Relaxed structures from a DFT study of these cases:
- an O vacancy with added S near the interface of amorphous Al2O3 on amorphous InGa3Zn2O8
- an O vacancy near the interface of amorphous Al2O3 on amorphous InGa3Zn2O8

They can include metastable forms and reference structures, such as a clean host or a free molecule. Learned potentials proposed many of the starting structures, and made any amorphous part.

A periodic cell (Al52Ga30In10O157SZn20, charge +4), relaxed in HSE06:
270
Lattice="11 0 0 0 11 0 0 0 25.3497" pbc="T T T"
Ga 8.324 3.86 0.23
O 7.899 9.363 0.171
O 5.509 7.067 0.349
O 0.29 9.851 0.25
In 2.521 3.835 0.407
Zn 7.573 0.31 0.682
Zn 3.615 0.638 0.685
Ga 5.531 5.192 0.914
Ga 9.597 9.054 0.906
Ga 3.403 7.239 0.983
O 3.674 5.386 1.149
O 8.894 5.448 1.064
O 5.88 3.213 1.19
In 10.946 6.138 1.234
O 1.508 7.662 1.181
O 8.995 2.826 1.627
O 0.381 0.95 1.719
O 3.017 2.263 1.669
Zn 10.933 2.83 1.675
O 3.274 10.105 1.772
Zn 1.447 9.619 1.874
O 6.278 0.357 2.148
O 8.982 10.517 2.096
O 0.716 4.452 2.332
O 9.833 7.747 2.301
Ga 6.035 2.087 2.601
O 5.993 5.542 2.727
Zn 8.238 6.381 2.688
O 3.956 7.763 2.7
O 7.175 8.016 2.866
Ga 10.296 0.341 3.081
Zn 8.648 3.663 3.278
Ga 5.609 7.289 3.35
Ga 2.822 1.988 3.446
In 7.262 9.987 3.392
Ga 3.85 9.906 3.472
O 0.337 9.776 3.554
O 4.646 2.546 3.836
Zn 4.764 4.585 3.843
O 0.915 6.715 3.876
Ga 10.649 8.031 3.941
O 7.241 2.424 3.965
Ga 1.244 4.823 4.051
O 2.847 0.351 4.189
O 9.996 1.757 4.243
Zn 2.774 7.124 4.205
O 8.662 5.256 4.261
O 5.424 9.746 4.381
O 1.744 2.952 4.533
O 3.099 5.213 4.632
O 8.531 10.627 4.915
O 2.965 8.876 4.964
Zn 1.55 10.23 5.048
Ga 8.312 1.475 5.184
O 5.208 7.215 5.155
Ga 5.507 2.478 5.523
O 5.892 4.29 5.59
O 9.978 7.986 5.628
Zn 10.732 2.866 5.729
O 0.514 4.678 5.798
Ga 4.599 8.817 5.945
O 6.666 1.222 6.215
In 7.804 4.969 6.168
O 8.783 2.864 6.416
In 2.457 3.848 6.432
Zn 4.806 5.859 6.397
Zn 10.69 6.275 6.571
In 8.996 9.498 6.633
O 4.058 2.421 6.701
O 0.582 10.265 6.676
O 4.484 10.409 6.972
O 7.004 9.132 7.233
O 0.977 2.383 7.3
Ga 6.255 10.794 7.347
Zn 1.709 0.585 7.462
O 9.116 5.74 7.49
O 1.191 7.065 7.498
O 3.601 5.061 7.696
O 6.295 6.022 7.682
O 4.159 7.995 7.727
Ga 0.758 8.761 7.789
O 8.809 0.225 7.919
In 7.942 2.133 8.299
Ga 4.432 1.874 8.409
Zn 2.781 6.664 8.587
O 9.996 8.907 8.585
Ga 3.806 9.709 8.631
O 6.064 1.067 8.745
O 3.082 0.725 8.815
In 6.116 7.806 8.771
O 7.049 3.894 8.933
Ga 5.395 4.788 8.873
O 1.998 9.441 8.911
Ga 0.273 2.595 8.982
Zn 8.726 4.976 9.199
O 9.576 3.09 9.412
O 4.409 3.264 9.614
Ga 9.558 10.683 9.571
O 0.085 0.85 9.747
O 5.342 9.601 9.675
O 1.383 3.822 9.793
O 4.809 6.234 9.925
Ga 9.473 7.84 10.07
Zn 1.797 0.028 10.215
O 7.646 7.65 10.232
O 9.893 6.101 10.394
O 8.196 0.672 10.497
O 1.952 6.775 10.536
Zn 6.235 0.122 10.592
Ga 2.921 3.241 10.656
O 9.889 9.403 11.067
In 0.611 5.261 11.178
O 2.772 9.821 11.305
In 9.367 2.143 11.352
O 2.457 1.659 11.482
Ga 4.224 6.019 11.628
Ga 2.164 8.198 11.673
O 8.184 3.803 11.938
Zn 7.281 6.957 11.939
O 3.104 4.549 11.968
O 10.994 3.209 12.219
O 5.331 0.684 12.259
Zn 3.574 0.029 12.509
O 5.877 5.809 12.467
O 3.601 7.456 12.642
O 10.397 0.726 12.686
Ga 1.1 1.542 12.755
Ga 10.477 9.802 12.787
O 0.708 8.352 12.915
O 0.254 5.541 13.274
S 8.174 3.701 13.488
O 1.892 0.067 13.608
Zn 3.447 3.486 13.6
O 8.031 7.672 13.572
O 7.941 2.066 13.663
O 5.317 3.3 13.658
Ga 6.021 1.485 13.752
Al 0.198 3.861 13.921
O 1.688 2.791 14.016
Al 5.944 4.915 13.954
Al 0.582 7.046 14.142
Al 3.745 7.546 14.397
Ga 7.004 8.955 14.42
O 9.684 10.115 14.45
O 6.737 10.725 14.488
Ga 9.303 0.97 14.664
O 4.325 5.776 14.847
O 2.117 6.805 14.959
O 3.369 9.27 14.962
O 10.404 2.482 15.148
O 6.971 5.761 15.142
O 5.503 8.008 15.082
Al 8.578 6.789 15.2
O 10.27 7.497 15.183
Al 2.096 10.512 15.259
O 5.495 1.62 15.567
O 3.235 3.608 15.737
O 0.753 4.391 15.688
Al 2.543 5.295 15.809
Al 1.668 2.67 15.901
O 8.202 8.519 16.019
Al 10.04 9.111 15.964
O 0.722 9.726 16.073
O 2.29 1.039 16.159
Al 5.45 6.332 16.196
Al 6.597 0.418 16.296
O 8.416 0.617 16.253
O 9.093 5.437 16.31
Al 9.855 3.822 16.354
Al 4.757 2.986 16.484
O 8.093 3.183 16.47
Al 4.283 9.153 16.504
O 5.61 4.503 16.805
Al 7.406 4.766 16.931
O 5.865 9.872 16.909
O 4.215 7.464 17.091
Al 6.962 8.541 17.266
O 6.754 6.777 17.372
O 3.04 10.022 17.415
Al 8.373 1.816 17.647
O 2.681 5.417 17.578
O 1.363 2.791 17.744
Al 1.239 9.552 17.794
O 4.196 2.098 17.883
Al 2.891 0.791 17.965
O 6.705 1.243 17.977
O 9.885 3.209 18.099
O 10.319 9.094 18.11
O 1.51 7.851 18.206
Al 3.047 7.005 18.323
O 1.147 0.234 18.532
Al 1.543 4.415 18.475
O 0.166 5.473 18.488
O 9.555 0.824 18.604
Al 0.048 1.829 18.628
O 7.734 4.835 18.744
Al 10.905 7.28 18.938
O 7.395 8.631 18.898
Al 9.532 4.914 19.059
Al 7.479 6.725 19.064
Al 5.321 1.546 19.205
O 9.216 6.751 19.15
Al 9.549 10.22 19.399
O 3.602 0.622 19.669
O 4.912 9.087 19.795
O 3.604 6.713 19.945
Al 6.555 9.753 20.035
O 6.117 2.907 20.189
O 2.065 4.249 20.171
O 6.166 6.355 20.184
O 0.673 1.875 20.269
Al 1.176 0.078 20.43
O 2.135 9.549 20.439
O 6.028 0.452 20.469
O 8.213 10.303 20.504
O 0.395 7.267 20.643
Al 6.149 4.625 20.66
O 9.932 4.567 20.727
Al 3.81 10.127 20.73
O 10.656 10.233 20.746
Al 3.079 5.465 21.022
Al 5.121 7.639 20.984
Al 1.467 2.977 21.31
Al 6.78 1.743 21.488
O 4.483 4.514 21.493
Al 0.208 5.714 21.636
Al 1.82 8.073 21.559
O 6.543 8.755 21.587
O 3.668 8.406 21.939
O 8.411 2.357 21.95
O 7.298 4.844 22.047
O 1.961 6.239 22.104
Al 7.905 9.692 22.125
O 1.239 0.3 22.21
Al 8.958 4.17 22.172
O 2.826 2.368 22.268
O 0.611 3.972 22.437
O 4.116 10.923 22.428
Al 10.826 10.16 22.581
Al 4.271 3.249 22.693
O 5.762 2.348 22.844
O 9.872 5.929 22.802
O 5.226 6.683 22.799
O 9.342 9.029 22.819
O 7.262 0.175 22.931
Al 2.665 0.738 23.035
O 0.951 8.773 23.03
Al 6.641 5.823 23.383
Al 8.697 1.556 23.523
Al 4.303 8.01 23.536
Al 5.53 10.883 23.532
Al 9.374 7.406 23.572
O 10.138 0.525 23.833
O 9.365 3.585 23.933
O 7.668 7.136 23.978
Al 0.122 3.917 24.098
O 5.51 9.203 24.128
O 4.151 3.479 24.421
O 2.967 7.952 24.642
O 2.204 0.481 24.673
O 6.648 4.6 24.728
Al 5.802 2.596 24.772
Al 1.135 8.332 24.78
O 5.194 0.884 24.93
O 7.62 1.961 24.894
O 0.968 5.125 25.02
O 10.373 7.636 24.999
Al 6.683 8.21 25.034
O 0.652 2.562 25.084
Al 0.507 0.712 25.218

A periodic cell (Al52Ga30In10O157SZn20, charge +4), relaxed in HSE06:
270
Lattice="11 0 0 0 11 0 0 0 25.3497" pbc="T T T"
O 7.898 9.382 0.191
Ga 8.296 3.897 0.266
O 5.497 7.094 0.336
O 0.295 9.896 0.291
In 2.514 3.861 0.439
Zn 7.6 0.33 0.663
Zn 3.646 0.643 0.701
Ga 5.526 5.211 0.904
Ga 9.601 9.077 0.93
Ga 3.417 7.276 0.979
O 8.922 5.468 1.069
O 5.915 3.221 1.179
O 3.676 5.415 1.153
In 10.97 6.175 1.25
O 1.522 7.704 1.191
O 8.977 2.831 1.626
O 3.037 2.271 1.66
Zn 10.912 2.856 1.709
O 0.392 0.985 1.785
O 3.296 10.09 1.75
Zn 1.456 9.664 1.911
O 6.29 0.35 2.118
O 9.004 10.544 2.107
O 0.752 4.463 2.309
O 9.85 7.763 2.313
Ga 6.051 2.077 2.584
O 6.007 5.541 2.71
Zn 8.263 6.368 2.711
O 3.983 7.776 2.702
O 7.202 8.009 2.853
Ga 10.298 0.351 3.143
Zn 8.649 3.611 3.316
Ga 5.637 7.286 3.347
Ga 2.828 1.974 3.432
In 7.287 9.989 3.373
Ga 3.877 9.874 3.452
O 0.358 9.793 3.594
O 4.653 2.528 3.8
Zn 4.779 4.563 3.818
O 0.946 6.717 3.843
Ga 10.686 8.037 3.944
O 7.244 2.378 3.97
Ga 1.27 4.819 4.033
O 2.874 0.328 4.154
Zn 2.8 7.12 4.206
O 9.962 1.793 4.283
O 8.658 5.221 4.274
O 5.458 9.72 4.353
O 1.752 2.944 4.511
O 3.119 5.208 4.611
O 8.579 10.609 4.904
O 3.01 8.865 4.97
O 5.252 7.184 5.149
Zn 1.62 10.238 5.089
Ga 8.287 1.446 5.24
Ga 5.496 2.423 5.491
O 5.887 4.236 5.559
O 9.968 7.92 5.603
Zn 10.652 2.918 5.772
O 0.502 4.678 5.756
Ga 4.669 8.805 5.93
O 6.633 1.15 6.172
In 7.778 4.948 6.171
Zn 4.783 5.799 6.346
In 2.428 3.797 6.413
O 8.727 2.825 6.512
O 4.03 2.377 6.642
Zn 10.679 6.247 6.568
In 8.999 9.432 6.605
O 0.565 10.188 6.662
O 4.55 10.386 6.975
O 7 9.038 7.178
O 0.889 2.445 7.325
Ga 6.338 10.746 7.373
O 9.122 5.669 7.497
O 1.19 7.011 7.506
Zn 1.443 0.593 7.581
O 3.58 5.01 7.649
O 6.288 5.914 7.635
O 4.179 7.962 7.679
Ga 0.774 8.712 7.798
O 8.646 0.148 7.92
Ga 4.378 1.782 8.325
In 7.912 2.127 8.441
Zn 2.829 6.641 8.512
O 9.992 8.871 8.524
Ga 3.808 9.676 8.586
O 6.032 1.051 8.728
In 6.114 7.725 8.727
O 3.022 0.657 8.76
Ga 5.395 4.73 8.869
Ga 0.183 2.597 9.033
O 2.022 9.304 8.971
O 7.054 3.895 9.14
Zn 8.732 4.991 9.239
O 0.147 0.719 9.406
O 4.385 3.197 9.528
Ga 9.524 10.688 9.545
O 9.528 3.062 9.613
O 5.368 9.541 9.626
O 1.356 3.765 9.821
O 4.773 6.205 9.839
Ga 9.449 7.776 9.967
O 7.665 7.366 10.13
Zn 1.794 0.009 10.204
O 10.072 6.106 10.288
O 8.177 0.752 10.441
Zn 6.226 0.069 10.54
Ga 2.936 3.208 10.599
O 2.157 6.717 10.596
O 9.712 9.345 10.979
In 0.688 5.23 11.185
O 2.823 9.876 11.293
O 2.516 1.675 11.528
Ga 4.032 6.085 11.505
In 9.152 2.176 11.614
Ga 2.22 8.255 11.616
O 3.032 4.516 11.926
Zn 7.351 6.601 11.856
O 5.393 0.62 12.199
O 10.635 0.572 12.2
O 10.855 3.158 12.294
O 8.35 4.792 12.278
O 5.672 5.84 12.386
Zn 3.645 0.036 12.528
Ga 10.47 9.783 12.606
Ga 1.127 1.445 12.748
O 3.572 7.505 12.686
O 0.713 8.339 12.786
O 0.404 5.48 13.278
O 8.032 1.791 13.388
O 5.229 3.183 13.426
Zn 3.36 3.273 13.445
O 7.975 7.586 13.539
Ga 6.171 1.487 13.613
O 2.003 0.025 13.652
Al 5.659 4.827 13.759
S 8.682 4.854 13.775
Al 0.134 3.792 13.949
O 1.619 2.716 14.034
Al 0.732 7.036 14.025
Ga 6.922 8.842 14.304
O 9.732 10.237 14.276
Al 3.818 7.511 14.422
O 7.254 4.718 14.534
O 6.598 10.577 14.452
Ga 9.125 1.028 14.666
O 4.386 5.681 14.852
O 2.187 6.748 14.959
Al 8.843 6.814 15.026
O 10.44 7.562 15.055
O 5.61 7.736 15.059
O 3.42 9.177 15.113
O 10.313 2.455 15.171
Al 2.148 10.468 15.306
O 5.624 1.658 15.467
O 3.271 3.572 15.673
O 0.756 4.318 15.736
Al 10.071 9.194 15.694
Al 2.484 5.213 15.808
Al 1.739 2.617 15.903
O 8.344 8.486 15.944
O 2.36 1.009 16.139
O 0.681 9.791 16.118
Al 6.472 0.268 16.193
O 8.306 0.471 16.221
O 9.046 5.407 16.256
Al 5.332 6.242 16.309
Al 4.8 2.942 16.411
Al 9.93 3.799 16.432
O 5.721 4.458 16.717
Al 4.18 9.119 16.737
O 8.267 3.098 16.834
O 5.831 9.713 16.826
Al 7.489 4.697 17.061
Al 7.012 8.418 17.1
O 6.862 6.62 17.155
O 4.199 7.384 17.173
O 2.978 10.093 17.504
Al 8.204 1.554 17.646
O 2.602 5.349 17.566
O 4.255 2.11 17.835
O 1.569 2.672 17.769
Al 1.189 9.619 17.873
Al 2.818 0.939 17.993
O 6.582 1.007 17.954
O 10.384 3.54 18.182
O 1.53 7.933 18.248
Al 2.936 6.923 18.345
O 10.394 9.179 18.362
Al 1.339 4.392 18.459
O 1.092 0.293 18.593
O 9.543 0.975 18.616
O 0.223 5.744 18.586
Al 0.097 1.898 18.658
O 7.827 4.875 18.805
O 7.194 8.51 18.778
Al 9.623 5.081 19.124
Al 7.461 6.723 19.073
Al 10.884 7.47 19.058
Al 5.272 1.525 19.222
O 9.186 6.867 19.226
Al 9.6 10.351 19.46
O 3.563 0.715 19.683
O 4.811 9.116 19.747
O 3.568 6.704 19.942
Al 6.483 9.719 19.926
O 6.095 6.306 20.112
O 6.131 2.886 20.169
O 1.985 4.278 20.158
O 0.651 1.937 20.316
O 8.152 10.229 20.358
Al 1.14 0.165 20.52
O 5.985 0.424 20.465
O 2.082 9.64 20.506
Al 6.111 4.602 20.687
Al 3.78 10.191 20.73
O 9.96 4.653 20.773
O 0.34 7.396 20.767
Al 5.059 7.632 20.926
O 10.574 10.432 20.874
Al 3.027 5.463 21.013
Al 1.451 3.033 21.35
Al 6.778 1.697 21.521
O 4.44 4.509 21.477
O 6.516 8.714 21.482
Al 1.799 8.146 21.621
Al 0.2 5.786 21.696
O 3.651 8.425 21.929
O 8.412 2.39 21.952
O 7.285 4.88 22.042
Al 7.861 9.69 22.031
O 1.951 6.277 22.113
Al 8.95 4.222 22.177
O 1.215 0.384 22.291
O 2.811 2.412 22.3
O 4.082 10.955 22.432
O 0.608 4.022 22.482
Al 4.258 3.282 22.717
Al 10.79 10.243 22.671
O 7.192 0.176 22.817
O 5.758 2.396 22.837
O 5.206 6.68 22.776
O 9.291 9.085 22.815
O 9.851 5.961 22.862
Al 2.661 0.788 23.084
O 0.933 8.854 23.083
Al 6.633 5.86 23.382
Al 4.3 8.012 23.52
Al 5.515 10.887 23.508
Al 8.786 1.711 23.561
Al 9.357 7.466 23.589
O 10.129 0.578 23.906
O 9.362 3.586 23.942
O 7.651 7.176 23.975
Al 0.12 3.961 24.135
O 5.515 9.209 24.092
O 4.158 3.509 24.443
O 2.967 7.976 24.634
O 2.208 0.524 24.721
O 6.66 4.64 24.73
Al 5.804 2.6 24.764
Al 1.14 8.384 24.813
O 5.19 0.894 24.903
O 7.613 1.969 24.874
O 0.978 5.172 25.031
O 10.368 7.691 25.012
Al 6.677 8.242 25.039
O 0.638 2.602 25.124
Al 0.519 0.752 25.282

A periodic cell (Al52Ga30In10O157SZn20, charge +3, net moment 1 μB), relaxed in HSE06:
270
Lattice="11 0 0 0 11 0 0 0 25.3497" pbc="T T T"
Ga 8.326 3.88 0.234
O 7.912 9.377 0.196
O 0.309 9.895 0.287
In 2.542 3.868 0.396
O 5.528 7.111 0.375
Zn 7.607 0.332 0.672
Zn 3.646 0.648 0.697
Ga 5.553 5.228 0.904
Ga 9.616 9.077 0.922
Ga 3.433 7.281 0.994
O 3.695 5.42 1.142
O 8.918 5.462 1.059
O 5.913 3.237 1.18
In 10.967 6.171 1.224
O 1.532 7.7 1.194
O 3.035 2.286 1.648
O 9.004 2.829 1.617
Zn 10.941 2.865 1.683
O 0.4 0.988 1.774
O 3.306 10.094 1.754
Zn 1.465 9.664 1.907
O 6.303 0.358 2.128
O 9.014 10.545 2.107
O 0.733 4.485 2.312
O 9.86 7.761 2.302
Ga 6.063 2.091 2.579
O 6.016 5.551 2.722
Zn 8.266 6.357 2.702
O 3.99 7.78 2.722
O 7.226 8.002 2.908
Ga 10.306 0.364 3.134
Zn 8.68 3.6 3.305
Ga 2.833 1.985 3.422
Ga 5.645 7.293 3.376
In 7.299 9.992 3.378
Ga 3.881 9.873 3.459
O 0.365 9.802 3.588
O 4.659 2.536 3.791
Zn 4.779 4.572 3.816
O 0.96 6.738 3.876
Ga 10.69 8.045 3.932
O 7.254 2.388 3.969
Ga 1.268 4.833 4.027
O 2.879 0.338 4.146
Zn 2.816 7.129 4.246
O 9.959 1.796 4.287
O 8.677 5.21 4.265
O 5.467 9.709 4.35
O 1.748 2.95 4.496
O 3.115 5.208 4.595
O 8.588 10.613 4.908
O 3.025 8.883 4.993
Zn 1.625 10.248 5.087
O 5.242 7.178 5.179
Ga 8.282 1.446 5.25
Ga 5.505 2.425 5.481
O 5.899 4.241 5.557
O 9.946 7.916 5.58
O 0.49 4.679 5.746
Zn 10.663 2.909 5.771
Ga 4.696 8.822 5.951
O 6.626 1.138 6.155
In 7.797 4.939 6.154
In 2.423 3.809 6.406
Zn 4.799 5.778 6.385
O 8.719 2.824 6.533
Zn 10.688 6.264 6.539
O 4.033 2.396 6.62
In 8.989 9.418 6.601
O 0.549 10.193 6.646
O 4.575 10.405 6.99
O 6.98 9.027 7.153
O 0.909 2.434 7.303
Ga 6.371 10.761 7.412
O 9.131 5.684 7.482
O 1.178 7.033 7.502
Zn 1.451 0.572 7.594
O 3.534 5.04 7.635
O 6.306 5.877 7.674
O 4.188 7.984 7.708
Ga 0.77 8.732 7.801
O 8.598 0.129 7.92
Ga 4.388 1.81 8.3
In 7.938 2.147 8.49
Zn 2.821 6.657 8.506
O 9.985 8.864 8.518
Ga 3.819 9.714 8.603
O 6.046 1.105 8.729
In 6.109 7.742 8.724
O 3.04 0.688 8.759
O 2.02 9.359 8.949
Ga 0.236 2.594 9.023
Ga 5.478 4.743 8.969
Zn 8.806 4.989 9.218
O 7.125 3.92 9.301
O 0.155 0.711 9.368
O 4.419 3.223 9.509
Ga 9.522 10.699 9.54
O 9.587 3.071 9.585
O 5.399 9.603 9.62
O 1.415 3.774 9.786
O 4.81 6.226 9.87
Ga 9.45 7.794 9.989
O 7.653 7.449 10.129
Zn 1.813 0.048 10.234
O 10.063 6.112 10.344
O 8.181 0.789 10.424
Zn 6.19 0.15 10.583
Ga 2.98 3.192 10.607
O 2.175 6.754 10.564
O 9.726 9.376 10.966
In 0.762 5.236 11.156
O 2.85 9.874 11.295
O 2.483 1.654 11.467
Ga 4.015 6.11 11.524
In 9.186 2.172 11.633
Ga 2.191 8.274 11.645
O 3.101 4.497 11.913
Zn 7.211 6.869 11.887
O 10.655 0.62 12.152
O 5.322 0.761 12.218
O 10.92 3.207 12.277
S 8.378 4.669 12.376
O 5.642 5.928 12.419
Zn 3.605 0.051 12.579
Ga 10.479 9.842 12.596
Ga 1.125 1.542 12.746
O 3.501 7.499 12.709
O 0.684 8.384 12.804
O 0.657 5.531 13.212
O 8.014 1.776 13.383
O 7.962 7.629 13.511
O 1.921 0.07 13.645
Zn 3.457 3.421 13.561
O 5.373 3.364 13.567
Ga 6.156 1.546 13.667
O 9.215 4.948 13.679
Al 0.175 3.919 13.928
Al 5.701 5.046 13.892
O 1.664 2.787 14.02
Al 0.665 7.065 14.053
O 9.698 10.262 14.235
Ga 6.965 8.886 14.406
Al 3.728 7.585 14.45
O 6.553 10.635 14.464
Ga 9.092 1.052 14.68
Al 8.618 6.408 14.844
O 4.252 5.768 14.878
O 10.201 7.421 14.935
O 6.922 5.612 15.022
O 5.499 7.894 15.04
O 10.247 2.55 15.093
O 2.094 6.885 15.053
O 3.351 9.28 15.052
Al 2.031 10.492 15.306
O 5.553 1.694 15.503
Al 9.955 9.08 15.57
O 3.263 3.607 15.701
O 0.764 4.377 15.699
Al 2.526 5.309 15.803
Al 1.705 2.697 15.903
O 8.228 8.7 15.958
O 0.576 9.689 16.078
Al 6.449 0.322 16.21
O 8.273 0.551 16.23
O 2.202 1.037 16.16
Al 5.464 6.328 16.192
O 9.039 5.376 16.316
Al 9.81 3.776 16.412
Al 4.777 3.001 16.476
Al 4.175 9.157 16.642
O 8.093 3.12 16.74
O 5.61 4.521 16.866
O 5.793 9.79 16.886
Al 7.402 4.759 17.029
O 4.209 7.446 17.12
Al 7.018 8.546 17.199
O 6.827 6.763 17.302
O 2.921 10.077 17.45
O 2.657 5.399 17.572
Al 8.183 1.625 17.665
O 4.183 2.088 17.845
O 1.468 2.766 17.771
Al 1.117 9.578 17.847
Al 2.78 0.883 17.977
O 6.562 1.052 17.986
O 10.124 3.428 18.158
O 1.521 7.897 18.243
Al 3.003 6.983 18.321
Al 1.482 4.436 18.485
O 10.401 9.14 18.453
O 1.065 0.291 18.572
O 9.504 0.937 18.623
O 0.225 5.629 18.609
Al 0.037 1.918 18.654
O 7.716 4.871 18.856
O 7.317 8.639 18.864
Al 10.895 7.405 19.047
Al 9.582 5.002 19.095
Al 7.471 6.789 19.062
Al 5.24 1.526 19.219
O 9.202 6.802 19.176
Al 9.577 10.332 19.489
O 3.534 0.683 19.687
O 4.854 9.144 19.784
O 3.599 6.745 19.94
Al 6.511 9.784 19.999
O 6.125 2.9 20.144
O 2.078 4.274 20.174
O 6.146 6.406 20.16
O 0.662 1.948 20.297
Al 1.152 0.165 20.49
O 5.966 0.465 20.508
O 2.081 9.621 20.504
O 8.163 10.335 20.469
Al 6.226 4.651 20.552
O 9.955 4.625 20.765
O 0.346 7.36 20.762
Al 3.773 10.176 20.75
Al 5.086 7.673 20.947
O 10.591 10.438 20.883
Al 3.099 5.486 21.012
Al 1.491 3.026 21.331
O 4.528 4.545 21.445
Al 6.777 1.765 21.472
Al 1.805 8.128 21.604
O 6.52 8.783 21.558
Al 0.22 5.756 21.674
O 8.414 2.38 21.941
O 3.659 8.443 21.94
O 7.313 4.877 22.01
O 1.983 6.27 22.101
Al 7.894 9.711 22.097
Al 8.964 4.196 22.175
O 1.248 0.396 22.273
O 2.86 2.423 22.281
O 0.637 4.01 22.463
O 4.105 10.955 22.45
Al 4.31 3.311 22.671
Al 10.826 10.242 22.659
O 5.781 2.381 22.837
O 5.218 6.708 22.805
O 9.33 9.071 22.83
O 7.271 0.196 22.924
O 9.892 5.948 22.861
Al 2.687 0.807 23.075
O 0.961 8.85 23.079
Al 6.647 5.851 23.346
Al 8.704 1.594 23.522
Al 4.311 8.044 23.528
Al 5.54 10.912 23.522
Al 9.383 7.447 23.58
O 10.133 0.563 23.895
O 9.369 3.591 23.93
O 7.67 7.165 23.963
Al 0.123 3.955 24.109
O 5.526 9.231 24.121
O 4.178 3.528 24.407
O 2.216 0.53 24.71
O 6.665 4.638 24.713
O 2.988 7.989 24.651
Al 5.812 2.624 24.76
Al 1.159 8.383 24.809
O 5.198 0.917 24.917
O 7.622 1.984 24.89
O 0.988 5.161 25.018
O 10.386 7.685 25.009
Al 6.696 8.236 25.027
O 0.652 2.601 25.107
Al 0.522 0.755 25.262
